Relaxed point defects in NbSnIr (F-43m)

Each is one defect in a periodic cell, named by the atoms that it adds and removes. Nearby atoms may have rearranged, and its site needn't be the most stable one. Unless it was free, the lattice is the bulk crystal's, which may come from another functional.

One interstitial H atom (HIr4Nb4Sn4, net moment 0.8 μB), relaxed in r2SCAN with the lattice free:
13
Lattice="0 0 -6.1722 6.2586 0.0154 0 6.2433 -6.2433 -6.1722" pbc="T T T"
Nb 9.406 -6.156 -9.218
Sn 6.361 -6.133 -9.23
Nb 6.338 -3.088 -9.218
Sn 9.383 -3.111 -9.23
Ir 4.742 -4.629 -7.685
Nb 6.31 -6.183 -6.152
Nb 3.174 -3.076 -6.152
Sn 9.448 -6.198 -6.145
Sn 6.295 -3.045 -6.145
Ir 7.872 -4.622 -4.636
Ir 4.75 -1.5 -4.543
H 4.75 -1.5 -2.902
Ir 1.621 -1.508 -1.513
